Relaxed structures from a DFT study of these cases:
- a layer of atomic O on the Ni-terminated δ-Ni2Si(100) surface; axes b < a < c, 5.7 O atoms/nm²
- subsurface interstitial O under the Ni-terminated δ-Ni2Si(100) surface; axes b < a < c
- inward diffusion of O at the Ni-terminated δ-Ni2Si(100) surface; axes b < a < c
- outward diffusion of O at the Ni-terminated δ-Ni2Si(100) surface; axes b < a < c
- the transition state for diffusion of O into the Ni-terminated δ-Ni2Si(100) surface; axes b < a < c

They can include metastable forms, forms that only their symmetry keeps from distorting, and reference structures, such as a clean host or a free molecule. Many lattices were held, and may come from another functional. Learned potentials proposed many of the starting structures, and made any amorphous part.

A slab (40 Ni, 3 O and 20 Si atoms), relaxed in rev-vdW-DF2 with the first 24 atoms held:
63
Lattice="7.9554 0 0 -3.4654 6.5672 0 0 0 25.6" pbc="T T F"
Ni 0.833 1.489 5.5
Ni -0.9 4.773 5.5
Ni 3.056 2.662 6.145
Ni 1.323 5.945 6.145
Si 6.811 0.446 6.372
Si 5.078 3.729 6.372
Si 2.833 0.446 6.732
Si 1.101 3.729 6.732
Ni -0.922 2.662 6.958
Ni -2.655 5.945 6.958
Ni 4.811 1.489 7.603
Ni 3.078 4.773 7.603
Ni 1.412 1.794 8.006
Ni -0.321 5.078 8.006
Ni 7.145 0.622 8.652
Ni 5.412 3.905 8.652
Si 3.39 2.838 8.878
Si 1.657 6.122 8.878
Si -0.588 2.838 9.238
Si -2.321 6.122 9.238
Ni 3.167 0.622 9.464
Ni 1.434 3.905 9.464
Ni 5.39 1.794 10.109
Ni 3.657 5.078 10.109
Ni 0.828 1.486 10.532
Ni -0.897 4.774 10.533
Ni 1.326 5.945 11.144
Ni 3.057 2.664 11.151
Si 6.811 0.443 11.4
Si 5.084 3.736 11.353
Si 2.83 0.444 11.737
Si 1.1 3.73 11.749
Ni -0.914 2.658 11.985
Ni -2.648 5.957 12.006
Ni 4.797 1.469 12.601
Ni 3.072 4.779 12.601
Ni 1.414 1.792 13.034
Ni -0.324 5.086 13.042
Ni 5.422 3.909 13.588
Ni 7.144 0.629 13.696
Si 3.385 2.828 13.874
Si 1.648 6.131 13.879
Si -0.6 2.838 14.271
Si -2.328 6.101 14.309
Ni 1.428 3.909 14.487
Ni 3.125 0.598 14.563
Ni 3.681 5.015 15.048
Ni 5.333 1.888 15.051
Ni 0.896 1.585 15.536
Ni -0.912 4.694 15.569
Ni 3.093 2.681 16.128
Ni 1.247 5.861 16.088
Si 6.73 0.368 16.32
Si 5.022 3.79 16.719
Ni -2.745 5.985 16.769
Si 2.941 0.499 16.943
Ni -0.93 2.529 16.868
Si 0.997 3.606 16.873
Ni 4.931 1.361 17.434
Ni 3.045 4.848 17.459
O 5.584 2.999 18.102
O -1.535 6.533 18.089
O 1.637 4.05 18.322

A slab (40 Ni, 3 O and 20 Si atoms), relaxed in rev-vdW-DF2 with the first 24 atoms held:
63
Lattice="7.9554 0 0 -3.4654 6.5672 0 0 0 25.6" pbc="T T F"
Ni 0.833 1.489 5.5
Ni -0.9 4.773 5.5
Ni 3.056 2.662 6.145
Ni 1.323 5.945 6.145
Si 6.811 0.446 6.372
Si 5.078 3.729 6.372
Si 2.833 0.446 6.732
Si 1.101 3.729 6.732
Ni -0.922 2.662 6.958
Ni -2.655 5.945 6.958
Ni 4.811 1.489 7.603
Ni 3.078 4.773 7.603
Ni 1.412 1.794 8.006
Ni -0.321 5.078 8.006
Ni 7.145 0.622 8.652
Ni 5.412 3.905 8.652
Si 3.39 2.838 8.878
Si 1.657 6.122 8.878
Si -0.588 2.838 9.238
Si -2.321 6.122 9.238
Ni 3.167 0.622 9.464
Ni 1.434 3.905 9.464
Ni 5.39 1.794 10.109
Ni 3.657 5.078 10.109
Ni 0.832 1.492 10.533
Ni -0.892 4.777 10.532
Ni 3.059 2.664 11.149
Ni 1.326 5.946 11.146
Si 5.091 3.735 11.348
Si 6.814 0.448 11.393
Si 1.104 3.729 11.742
Si 2.833 0.444 11.752
Ni -0.907 2.662 11.993
Ni -2.648 5.958 11.98
Ni 4.806 1.483 12.582
Ni 3.074 4.782 12.6
Ni 1.406 1.801 13.043
Ni -0.318 5.058 13.051
Ni 5.425 3.906 13.587
Ni 7.154 0.628 13.693
Si 3.391 2.838 13.874
Si 1.663 6.12 13.866
Si -0.6 2.86 14.294
Si -2.334 6.108 14.271
Ni 3.145 0.6 14.478
Ni 1.435 3.897 14.518
Ni 5.317 1.812 15.003
Ni 3.731 4.986 15.073
Ni 0.966 1.517 15.567
Ni -0.967 4.817 15.626
Ni 3.141 2.708 16.1
Ni 1.223 5.909 16.06
Si 6.712 0.415 16.301
Ni -0.952 2.571 16.644
Si 2.677 0.426 16.834
Si 0.954 3.692 16.846
Si 5.114 3.688 16.821
Ni -2.79 6.047 16.922
Ni 4.907 1.43 17.424
Ni 3.003 4.996 17.467
O 4.792 4.622 18.18
O 3.44 0.718 18.256
O 1.773 3.789 18.25

A slab (40 Ni, 3 O and 20 Si atoms), relaxed in rev-vdW-DF2 with the first 24 atoms held:
63
Lattice="7.9554 0 0 -3.4654 6.5672 0 0 0 25.6" pbc="T T F"
Ni 0.833 1.489 5.5
Ni -0.9 4.773 5.5
Ni 3.056 2.662 6.145
Ni 1.323 5.945 6.145
Si 6.811 0.446 6.372
Si 5.078 3.729 6.372
Si 2.833 0.446 6.732
Si 1.101 3.729 6.732
Ni -0.922 2.662 6.958
Ni -2.655 5.945 6.958
Ni 4.811 1.489 7.603
Ni 3.078 4.773 7.603
Ni 1.412 1.794 8.006
Ni -0.321 5.078 8.006
Ni 7.145 0.622 8.652
Ni 5.412 3.905 8.652
Si 3.39 2.838 8.878
Si 1.657 6.122 8.878
Si -0.588 2.838 9.238
Si -2.321 6.122 9.238
Ni 3.167 0.622 9.464
Ni 1.434 3.905 9.464
Ni 5.39 1.794 10.109
Ni 3.657 5.078 10.109
Ni 0.829 1.487 10.527
Ni -0.901 4.772 10.532
Ni 1.329 5.949 11.14
Ni 3.062 2.665 11.152
Si 6.817 0.449 11.382
Si 5.081 3.731 11.372
Si 2.835 0.441 11.74
Si 1.097 3.734 11.741
Ni -0.918 2.668 12.004
Ni -2.647 5.946 12.004
Ni 4.805 1.463 12.616
Ni 3.054 4.782 12.616
Ni 1.424 1.801 13.001
Ni -0.307 5.086 13.037
Ni 7.144 0.622 13.639
Ni 5.413 3.906 13.626
Si 3.376 2.831 13.858
Si 1.664 6.125 13.952
Si -0.611 2.823 14.3
Si -2.347 6.112 14.3
Ni 3.149 0.602 14.542
Ni 1.407 3.902 14.543
Ni 5.375 1.797 15.087
Ni 3.65 5.065 15.087
Ni 0.929 1.54 15.439
Ni -0.859 4.795 15.528
Ni 3.053 2.661 16.088
Ni 1.281 5.924 16.223
Si 5.154 3.77 16.474
Si 6.655 0.364 16.695
Ni -0.912 2.557 16.742
Ni -2.737 6.014 16.742
Si 2.926 0.485 16.942
Si 1.185 3.785 16.942
Ni 4.796 1.587 17.527
Ni 3.15 4.707 17.527
O 1.851 0.095 18.088
O 0.258 3.116 18.087
O 4.572 3.463 18.059

A slab (40 Ni, 3 O and 20 Si atoms), relaxed in rev-vdW-DF2 with the first 24 atoms held:
63
Lattice="7.9554 0 0 -3.4654 6.5672 0 0 0 25.6" pbc="T T F"
Ni 0.833 1.489 5.5
Ni -0.9 4.773 5.5
Ni 3.056 2.662 6.145
Ni 1.323 5.945 6.145
Si 6.811 0.446 6.372
Si 5.078 3.729 6.372
Si 2.833 0.446 6.732
Si 1.101 3.729 6.732
Ni -0.922 2.662 6.958
Ni -2.655 5.945 6.958
Ni 4.811 1.489 7.603
Ni 3.078 4.773 7.603
Ni 1.412 1.794 8.006
Ni -0.321 5.078 8.006
Ni 7.145 0.622 8.652
Ni 5.412 3.905 8.652
Si 3.39 2.838 8.878
Si 1.657 6.122 8.878
Si -0.588 2.838 9.238
Si -2.321 6.122 9.238
Ni 3.167 0.622 9.464
Ni 1.434 3.905 9.464
Ni 5.39 1.794 10.109
Ni 3.657 5.078 10.109
Ni 0.821 1.486 10.522
Ni -0.896 4.77 10.529
Ni 1.325 5.943 11.134
Ni 3.055 2.668 11.158
Si 5.088 3.732 11.349
Si 6.81 0.452 11.412
Si 2.836 0.441 11.739
Si 1.098 3.739 11.766
Ni -0.913 2.668 12.018
Ni -2.652 5.954 11.996
Ni 4.813 1.454 12.598
Ni 3.064 4.807 12.599
Ni 1.391 1.773 12.988
Ni -0.35 5.086 13.041
Ni 5.393 3.902 13.582
Ni 7.13 0.639 13.714
Si 3.357 2.821 13.823
Si 1.655 6.123 13.941
Si -0.617 2.859 14.345
Si -2.357 6.096 14.3
Ni 1.4 3.895 14.437
Ni 3.143 0.6 14.479
Ni 5.34 1.9 15.061
Ni 3.631 4.98 15.052
Ni 0.966 1.575 15.434
Ni -0.997 4.763 15.578
Ni 3.145 2.639 16.066
Ni 1.201 5.731 16.13
Si 6.619 0.283 16.357
Si 5.075 3.78 16.747
Ni -2.798 6.012 16.738
Si 2.886 0.348 16.838
Ni -0.805 2.451 16.812
Ni 4.894 1.298 17.422
Ni 2.993 4.654 17.438
Si 1.29 2.321 17.634
O 5.663 2.91 18.065
O 1.84 0.765 18.174
O 1.912 3.573 18.459

A slab (40 Ni, 3 O and 20 Si atoms), relaxed in rev-vdW-DF2 with the first 24 atoms held:
63
Lattice="7.9554 0 0 -3.4654 6.5672 0 0 0 25.6" pbc="T T F"
Ni 0.833 1.489 5.5
Ni -0.9 4.773 5.5
Ni 3.056 2.662 6.145
Ni 1.323 5.945 6.145
Si 6.811 0.446 6.372
Si 5.078 3.729 6.372
Si 2.833 0.446 6.732
Si 1.101 3.729 6.732
Ni -0.922 2.662 6.958
Ni -2.655 5.945 6.958
Ni 4.811 1.489 7.603
Ni 3.078 4.773 7.603
Ni 1.412 1.794 8.006
Ni -0.321 5.078 8.006
Ni 7.145 0.622 8.652
Ni 5.412 3.905 8.652
Si 3.39 2.838 8.878
Si 1.657 6.122 8.878
Si -0.588 2.838 9.238
Si -2.321 6.122 9.238
Ni 3.167 0.622 9.464
Ni 1.434 3.905 9.464
Ni 5.39 1.794 10.109
Ni 3.657 5.078 10.109
Ni 0.806 1.477 10.548
Ni -0.913 4.775 10.546
Ni 3.048 2.656 11.129
Ni 1.315 5.937 11.144
Si 5.075 3.73 11.34
Si 6.796 0.438 11.434
Si 1.082 3.716 11.715
Si 2.819 0.431 11.759
Ni -0.922 2.654 12.04
Ni -2.662 5.959 12.037
Ni 4.79 1.48 12.562
Ni 3.039 4.75 12.604
Ni 1.422 1.837 13.039
Ni -0.317 5.019 13.069
Ni 5.383 3.883 13.535
Ni 7.213 0.668 13.734
Si 3.387 2.842 13.941
Si 1.676 6.104 13.885
Si -0.525 2.869 14.325
Si -2.295 6.09 14.349
Ni 3.147 0.616 14.374
Ni 1.456 3.914 14.598
Ni 5.271 1.592 15.009
Ni 3.708 5.052 15.028
Ni 1.067 1.629 15.62
O -1.713 3.339 15.579
Ni -0.589 5.036 15.705
Ni 3.315 2.776 16.221
Ni 1.526 5.906 16.162
Si 6.952 0.441 16.309
Si 3.081 0.54 16.761
Ni -2.475 6.086 16.817
Si 1.076 3.64 16.939
Si 5.352 3.833 17.018
Ni 5.079 1.413 17.484
Ni 3.381 4.883 17.487
Ni -0.351 2.013 17.684
O 6.047 2.932 18.25
O 1.881 4.156 18.281

A slab (40 Ni, 3 O and 20 Si atoms), relaxed in rev-vdW-DF2 with the first 24 atoms held:
63
Lattice="7.9554 0 0 -3.4654 6.5672 0 0 0 25.6" pbc="T T F"
Ni 0.833 1.489 5.5
Ni -0.9 4.773 5.5
Ni 3.056 2.662 6.145
Ni 1.323 5.945 6.145
Si 6.811 0.446 6.372
Si 5.078 3.729 6.372
Si 2.833 0.446 6.732
Si 1.101 3.729 6.732
Ni -0.922 2.662 6.958
Ni -2.655 5.945 6.958
Ni 4.811 1.489 7.603
Ni 3.078 4.773 7.603
Ni 1.412 1.794 8.006
Ni -0.321 5.078 8.006
Ni 7.145 0.622 8.652
Ni 5.412 3.905 8.652
Si 3.39 2.838 8.878
Si 1.657 6.122 8.878
Si -0.588 2.838 9.238
Si -2.321 6.122 9.238
Ni 3.167 0.622 9.464
Ni 1.434 3.905 9.464
Ni 5.39 1.794 10.109
Ni 3.657 5.078 10.109
Ni 0.825 1.479 10.532
Ni -0.915 4.77 10.531
Ni 3.051 2.66 11.126
Ni 1.325 5.942 11.158
Si 6.813 0.445 11.389
Si 5.082 3.732 11.395
Si 1.098 3.717 11.736
Si 2.821 0.451 11.757
Ni -0.917 2.657 12.011
Ni -2.653 5.955 12.029
Ni 4.788 1.519 12.577
Ni 3.087 4.723 12.602
Ni 1.367 1.809 13.043
Ni -0.34 5.04 12.994
Ni 7.141 0.617 13.657
Ni 5.41 3.899 13.667
Si 1.647 6.102 13.789
Si 3.413 2.857 13.981
Ni 3.113 0.618 14.35
Si -0.656 2.801 14.335
Si -2.393 6.086 14.365
Ni 1.404 3.865 14.502
Ni 5.307 1.693 15.056
Ni 3.586 5.067 15.077
Ni -0.778 4.851 15.436
Ni 0.86 1.511 15.678
Ni 1.304 5.931 15.985
Ni 3.123 2.704 16.213
Si 6.822 0.452 16.534
Si 2.813 0.433 16.652
Ni -1.11 2.749 16.691
Si 0.969 3.641 16.83
Ni -2.634 5.808 16.801
Ni 4.782 1.194 17.542
Ni 2.933 4.98 17.539
O -1.936 4.206 17.692
Si 4.534 3.527 17.979
O 1.444 4.128 18.315
O 4.555 2.304 19.035

A slab (40 Ni, 3 O and 20 Si atoms), relaxed in rev-vdW-DF2 with the first 24 atoms held:
63
Lattice="7.9554 0 0 -3.4654 6.5672 0 0 0 25.6" pbc="T T F"
Ni 0.833 1.489 5.5
Ni -0.9 4.773 5.5
Ni 3.056 2.662 6.145
Ni 1.323 5.945 6.145
Si 6.811 0.446 6.372
Si 5.078 3.729 6.372
Si 2.833 0.446 6.732
Si 1.101 3.729 6.732
Ni -0.922 2.662 6.958
Ni -2.655 5.945 6.958
Ni 4.811 1.489 7.603
Ni 3.078 4.773 7.603
Ni 1.412 1.794 8.006
Ni -0.321 5.078 8.006
Ni 7.145 0.622 8.652
Ni 5.412 3.905 8.652
Si 3.39 2.838 8.878
Si 1.657 6.122 8.878
Si -0.588 2.838 9.238
Si -2.321 6.122 9.238
Ni 3.167 0.622 9.464
Ni 1.434 3.905 9.464
Ni 5.39 1.794 10.109
Ni 3.657 5.078 10.109
Ni 0.883 1.506 10.533
Ni -0.879 4.778 10.532
Ni 3.078 2.688 11.138
Si 6.854 0.458 11.249
Ni 1.34 5.976 11.169
Si 5.1 3.735 11.382
Si 1.108 3.753 11.727
Si 2.848 0.491 11.77
Ni -0.893 2.663 11.979
Ni -2.6 5.948 11.971
Ni 4.803 1.535 12.637
Ni 3.076 4.741 12.615
Ni 1.436 1.89 13.108
Ni -0.289 5.125 13.057
Ni 7.183 0.525 13.418
Ni 5.471 3.959 13.63
Si 1.679 6.151 13.883
Si 3.383 2.923 14.005
Si -0.514 2.944 14.202
Si -2.28 6.15 14.335
Ni 3.171 0.66 14.49
Ni 1.428 3.976 14.652
O 7.076 1.515 15.144
Ni 3.693 5.132 15.074
Ni 5.135 2.093 15.187
Ni -0.811 4.705 15.736
Ni 1.116 1.748 15.908
Ni 1.389 6.037 16.123
Ni 3.163 2.871 16.302
Si 6.84 0.56 16.657
Ni -2.575 6.09 16.74
Si 2.948 0.539 16.821
Si 5.191 3.861 16.893
Si 1.062 3.812 17.027
Ni 3.221 5.029 17.525
Ni 4.914 1.465 17.579
Ni -0.713 2.58 17.613
O 5.588 3.092 18.361
O 1.778 4.317 18.423

A slab (40 Ni, 3 O and 20 Si atoms), relaxed in rev-vdW-DF2 with the first 24 atoms held:
63
Lattice="7.9554 0 0 -3.4654 6.5672 0 0 0 25.6" pbc="T T F"
Ni 0.833 1.489 5.5
Ni -0.9 4.773 5.5
Ni 3.056 2.662 6.145
Ni 1.323 5.945 6.145
Si 6.811 0.446 6.372
Si 5.078 3.729 6.372
Si 2.833 0.446 6.732
Si 1.101 3.729 6.732
Ni -0.922 2.662 6.958
Ni -2.655 5.945 6.958
Ni 4.811 1.489 7.603
Ni 3.078 4.773 7.603
Ni 1.412 1.794 8.006
Ni -0.321 5.078 8.006
Ni 7.145 0.622 8.652
Ni 5.412 3.905 8.652
Si 3.39 2.838 8.878
Si 1.657 6.122 8.878
Si -0.588 2.838 9.238
Si -2.321 6.122 9.238
Ni 3.167 0.622 9.464
Ni 1.434 3.905 9.464
Ni 5.39 1.794 10.109
Ni 3.657 5.078 10.109
Ni -0.912 4.772 10.519
Ni 0.799 1.501 10.569
Ni 3.073 2.65 11.032
Ni 1.294 5.953 11.18
Si 5.052 3.728 11.372
Si 6.814 0.473 11.487
Si 0.961 3.734 11.675
Si 2.81 0.479 11.805
Ni -0.978 2.663 12.032
Ni -2.614 5.918 11.956
Ni 3.16 5.071 12.619
Ni 4.741 1.507 12.671
O 2.084 3.269 12.951
Ni -0.431 5.038 13.105
Ni 1.073 1.482 13.174
Ni 5.288 3.934 13.627
Ni 6.904 0.624 13.941
Si 1.491 6.067 13.945
Si 3.366 2.848 14.061
Si -0.776 2.843 14.315
Si -2.501 6.077 14.401
Ni 3.013 0.63 14.486
Ni 1.163 3.909 14.834
Ni 3.507 4.946 15.138
Ni 5.203 1.991 15.249
Ni 0.655 1.58 15.746
Ni -1.18 4.615 15.775
Ni 2.885 2.67 16.238
Ni 0.995 5.895 16.168
Si 6.493 0.354 16.431
Si 2.56 0.41 16.81
Ni -2.931 5.992 16.864
Si 0.713 3.599 17.046
Si 4.817 3.776 16.981
Ni -1.165 2.43 17.208
Ni 2.831 4.878 17.545
Ni 4.546 1.302 17.553
O 5.273 2.884 18.342
O 1.432 4.074 18.437

A slab (40 Ni, 3 O and 20 Si atoms), relaxed in rev-vdW-DF2 with the first 24 atoms held:
63
Lattice="7.9554 0 0 -3.4654 6.5672 0 0 0 25.6" pbc="T T F"
Ni 0.833 1.489 5.5
Ni -0.9 4.773 5.5
Ni 3.056 2.662 6.145
Ni 1.323 5.945 6.145
Si 6.811 0.446 6.372
Si 5.078 3.729 6.372
Si 2.833 0.446 6.732
Si 1.101 3.729 6.732
Ni -0.922 2.662 6.958
Ni -2.655 5.945 6.958
Ni 4.811 1.489 7.603
Ni 3.078 4.773 7.603
Ni 1.412 1.794 8.006
Ni -0.321 5.078 8.006
Ni 7.145 0.622 8.652
Ni 5.412 3.905 8.652
Si 3.39 2.838 8.878
Si 1.657 6.122 8.878
Si -0.588 2.838 9.238
Si -2.321 6.122 9.238
Ni 3.167 0.622 9.464
Ni 1.434 3.905 9.464
Ni 5.39 1.794 10.109
Ni 3.657 5.078 10.109
Ni 0.822 1.463 10.54
Ni -0.885 4.786 10.54
Ni 2.999 2.697 11.082
Ni 1.33 5.962 11.191
Si 6.832 0.422 11.42
Si 5.083 3.756 11.353
Si 1.073 3.732 11.729
Si 2.832 0.451 11.775
Ni -0.924 2.646 11.981
Ni -2.605 5.946 12.047
Ni 4.636 1.732 12.501
Ni 3.086 4.737 12.597
Ni 1.436 1.852 13.074
Ni -0.329 5.041 13.115
Ni 5.39 3.934 13.625
Ni 7.337 0.529 13.693
O 5.409 0.856 14.03
Si 1.636 5.781 13.99
Si 3.369 2.895 14.079
Si -0.613 2.798 14.243
Ni 3.118 0.608 14.521
Si -2.271 6.02 14.488
Ni 1.345 3.732 14.774
Ni 3.589 5.009 15.123
Ni 5.392 2.274 15.468
Ni 0.714 1.473 15.761
Ni -1.013 4.432 15.872
Ni 1.157 5.706 16.234
Ni 3.006 2.558 16.294
Si 6.615 0.235 16.635
Si 2.727 0.271 16.799
Ni -2.78 5.885 16.883
Si 0.871 3.455 17.057
Si 4.981 3.699 17.177
Ni -0.979 2.269 17.44
Ni 4.698 1.181 17.585
Ni 3.005 4.717 17.633
O 5.422 2.731 18.489
O 1.584 3.9 18.468

A slab (40 Ni, 3 O and 20 Si atoms), relaxed in rev-vdW-DF2 with the first 24 atoms held:
63
Lattice="7.9554 0 0 -3.4654 6.5672 0 0 0 25.6" pbc="T T F"
Ni 0.833 1.489 5.5
Ni -0.9 4.773 5.5
Ni 3.056 2.662 6.145
Ni 1.323 5.945 6.145
Si 6.811 0.446 6.372
Si 5.078 3.729 6.372
Si 2.833 0.446 6.732
Si 1.101 3.729 6.732
Ni -0.922 2.662 6.958
Ni -2.655 5.945 6.958
Ni 4.811 1.489 7.603
Ni 3.078 4.773 7.603
Ni 1.412 1.794 8.006
Ni -0.321 5.078 8.006
Ni 7.145 0.622 8.652
Ni 5.412 3.905 8.652
Si 3.39 2.838 8.878
Si 1.657 6.122 8.878
Si -0.588 2.838 9.238
Si -2.321 6.122 9.238
Ni 3.167 0.622 9.464
Ni 1.434 3.905 9.464
Ni 5.39 1.794 10.109
Ni 3.657 5.078 10.109
Ni 0.836 1.503 10.546
Ni -0.838 4.758 10.514
Ni 3.068 2.7 11.111
Ni 1.333 5.996 11.173
Si 5.092 3.697 11.351
Si 6.809 0.47 11.466
Si 1.087 3.786 11.704
Si 2.847 0.498 11.762
Ni -2.611 5.87 11.825
Ni -0.899 2.686 12.047
Ni 3.045 4.793 12.641
Ni 4.757 1.562 12.666
Ni 1.585 2.091 13.075
Ni -0.35 5.113 13.103
O 0.702 0.397 13.475
Ni 5.423 3.956 13.598
Ni 6.842 0.794 13.907
Si 1.574 6.089 13.891
Si 3.44 2.97 14.091
Si -0.578 2.955 14.329
Ni 3.228 0.727 14.572
Ni 1.401 3.964 14.728
Si -2.177 5.937 14.652
Ni 3.642 5.084 15.152
Ni 5.362 2.168 15.32
Ni 0.91 1.73 15.868
Ni -0.848 4.616 15.924
Ni 1.287 5.972 16.156
Ni 3.12 2.784 16.329
Si 6.758 0.488 16.426
Si 2.826 0.488 16.864
Ni -2.684 6.077 16.87
Si 1.004 3.707 17.089
Si 5.063 3.86 17.08
Ni -0.906 2.506 17.312
Ni 4.811 1.365 17.599
Ni 3.097 5.001 17.597
O 5.521 2.944 18.426
O 1.681 4.23 18.487

A slab (40 Ni, 3 O and 20 Si atoms), relaxed in rev-vdW-DF2 with the first 24 atoms held:
63
Lattice="7.9554 0 0 -3.4654 6.5672 0 0 0 25.6" pbc="T T F"
Ni 0.833 1.489 5.5
Ni -0.9 4.773 5.5
Ni 3.056 2.662 6.145
Ni 1.323 5.945 6.145
Si 6.811 0.446 6.372
Si 5.078 3.729 6.372
Si 2.833 0.446 6.732
Si 1.101 3.729 6.732
Ni -0.922 2.662 6.958
Ni -2.655 5.945 6.958
Ni 4.811 1.489 7.603
Ni 3.078 4.773 7.603
Ni 1.412 1.794 8.006
Ni -0.321 5.078 8.006
Ni 7.145 0.622 8.652
Ni 5.412 3.905 8.652
Si 3.39 2.838 8.878
Si 1.657 6.122 8.878
Si -0.588 2.838 9.238
Si -2.321 6.122 9.238
Ni 3.167 0.622 9.464
Ni 1.434 3.905 9.464
Ni 5.39 1.794 10.109
Ni 3.657 5.078 10.109
Ni 0.815 1.505 10.507
Ni -0.757 4.8 10.463
Ni 3.031 2.634 11.129
Ni 1.412 6.012 11.22
Si 5.047 3.682 11.309
Si 6.888 0.487 11.595
Si 1.069 3.773 11.708
Ni -2.514 5.833 11.692
Si 2.894 0.483 11.825
Ni -0.949 2.752 11.952
Ni 3.013 4.668 12.608
Ni 4.865 1.531 12.699
Ni 1.335 1.936 13.011
Ni -0.466 5.041 13.037
O -0.033 0.35 13.14
Ni 5.313 3.937 13.557
Si 1.53 6.042 13.77
Si 3.237 2.836 13.978
Si -0.792 2.821 14.336
Ni 3.012 0.587 14.385
Si -2.537 6.063 14.387
Ni 1.24 3.912 14.579
Ni 6.701 0.613 14.778
Ni 5.009 2.18 15.25
Ni 3.568 4.805 15.195
Ni 0.885 1.605 15.639
Ni -0.986 4.755 15.67
Ni 1.229 5.945 16.034
Ni 2.888 2.684 16.291
Si 2.733 0.393 16.752
Ni -1.057 2.471 16.841
Ni -2.838 6.038 16.762
Si 0.813 3.695 16.92
Si 6.543 0.279 17.012
Si 4.952 3.838 16.981
Ni 4.643 1.359 17.565
Ni 2.964 4.759 17.676
O 5.525 2.932 18.269
O 1.458 3.978 18.398

A slab (40 Ni, 3 O and 20 Si atoms), relaxed in rev-vdW-DF2 with the first 24 atoms held:
63
Lattice="7.9554 0 0 -3.4654 6.5672 0 0 0 25.6" pbc="T T F"
Ni 0.833 1.489 5.5
Ni -0.9 4.773 5.5
Ni 3.056 2.662 6.145
Ni 1.323 5.945 6.145
Si 6.811 0.446 6.372
Si 5.078 3.729 6.372
Si 2.833 0.446 6.732
Si 1.101 3.729 6.732
Ni -0.922 2.662 6.958
Ni -2.655 5.945 6.958
Ni 4.811 1.489 7.603
Ni 3.078 4.773 7.603
Ni 1.412 1.794 8.006
Ni -0.321 5.078 8.006
Ni 7.145 0.622 8.652
Ni 5.412 3.905 8.652
Si 3.39 2.838 8.878
Si 1.657 6.122 8.878
Si -0.588 2.838 9.238
Si -2.321 6.122 9.238
Ni 3.167 0.622 9.464
Ni 1.434 3.905 9.464
Ni 5.39 1.794 10.109
Ni 3.657 5.078 10.109
Ni 0.82 1.482 10.525
Ni -0.912 4.768 10.535
Ni 3.05 2.663 11.138
Ni 1.319 5.936 11.158
Si 6.815 0.446 11.391
Si 5.09 3.732 11.377
Si 2.819 0.439 11.75
Si 1.086 3.726 11.745
Ni -0.916 2.654 12.037
Ni -2.655 5.954 12.027
Ni 4.8 1.49 12.56
Ni 3.09 4.745 12.601
Ni 1.384 1.801 13.002
Ni -0.388 5.039 13.041
Ni 5.385 3.887 13.643
Ni 7.154 0.605 13.692
Si 1.634 6.102 13.758
Si 3.367 2.8 13.878
Ni 3.106 0.567 14.414
Si -0.681 2.855 14.369
Si -2.377 6.063 14.37
Ni 1.387 3.892 14.457
Ni 5.314 1.72 15.002
Ni 3.62 4.988 15.073
Ni 0.92 1.583 15.478
Ni -0.942 4.83 15.703
Ni 1.347 5.904 15.955
Ni 3.074 2.505 16.094
Si 6.866 0.448 16.231
Si 3.011 0.39 16.796
Ni -0.893 2.584 16.792
Si 1.033 3.7 16.809
O 3.928 3.962 16.883
Ni -2.565 6.351 17.123
Ni 5.014 1.258 17.472
Si 5.47 4.203 17.479
Ni 2.978 5.452 17.735
O 1.587 4.253 18.229
O 5.827 2.827 18.321

A slab (40 Ni, 3 O and 20 Si atoms), relaxed in rev-vdW-DF2 with the first 24 atoms held:
63
Lattice="7.9554 0 0 -3.4654 6.5672 0 0 0 25.6" pbc="T T F"
Ni 0.833 1.489 5.5
Ni -0.9 4.773 5.5
Ni 3.056 2.662 6.145
Ni 1.323 5.945 6.145
Si 6.811 0.446 6.372
Si 5.078 3.729 6.372
Si 2.833 0.446 6.732
Si 1.101 3.729 6.732
Ni -0.922 2.662 6.958
Ni -2.655 5.945 6.958
Ni 4.811 1.489 7.603
Ni 3.078 4.773 7.603
Ni 1.412 1.794 8.006
Ni -0.321 5.078 8.006
Ni 7.145 0.622 8.652
Ni 5.412 3.905 8.652
Si 3.39 2.838 8.878
Si 1.657 6.122 8.878
Si -0.588 2.838 9.238
Si -2.321 6.122 9.238
Ni 3.167 0.622 9.464
Ni 1.434 3.905 9.464
Ni 5.39 1.794 10.109
Ni 3.657 5.078 10.109
Ni 0.821 1.481 10.526
Ni -0.907 4.77 10.535
Ni 3.044 2.659 11.143
Ni 1.318 5.943 11.15
Si 6.814 0.443 11.399
Si 5.085 3.732 11.362
Si 1.084 3.731 11.745
Si 2.824 0.436 11.752
Ni -0.918 2.655 12.012
Ni -2.646 5.95 12.023
Ni 4.8 1.485 12.582
Ni 3.071 4.771 12.581
Ni 1.357 1.789 13.007
Ni -0.364 5.045 13.05
Ni 5.383 3.869 13.6
Ni 7.177 0.604 13.675
Si 3.3 2.807 13.804
Si 1.671 6.116 13.853
Si -0.648 2.838 14.344
Ni 3.141 0.604 14.409
Si -2.331 6.058 14.365
Ni 1.389 3.902 14.473
Ni 3.639 5.043 15.047
Ni 5.389 1.677 15.052
Ni 0.902 1.56 15.511
Ni -0.801 4.813 15.657
O 4.671 3.352 15.964
Ni 1.352 5.858 16.06
Ni 2.918 2.662 16.152
Si 6.791 0.345 16.48
Si 2.946 0.43 16.765
Ni -0.907 2.529 16.855
Si 0.975 3.675 16.903
Ni -2.594 6.131 16.857
Si 5.178 4.066 17.427
Ni 4.924 1.229 17.53
Ni 3.095 4.989 17.687
O 5.708 2.811 18.344
O 1.62 4.092 18.353
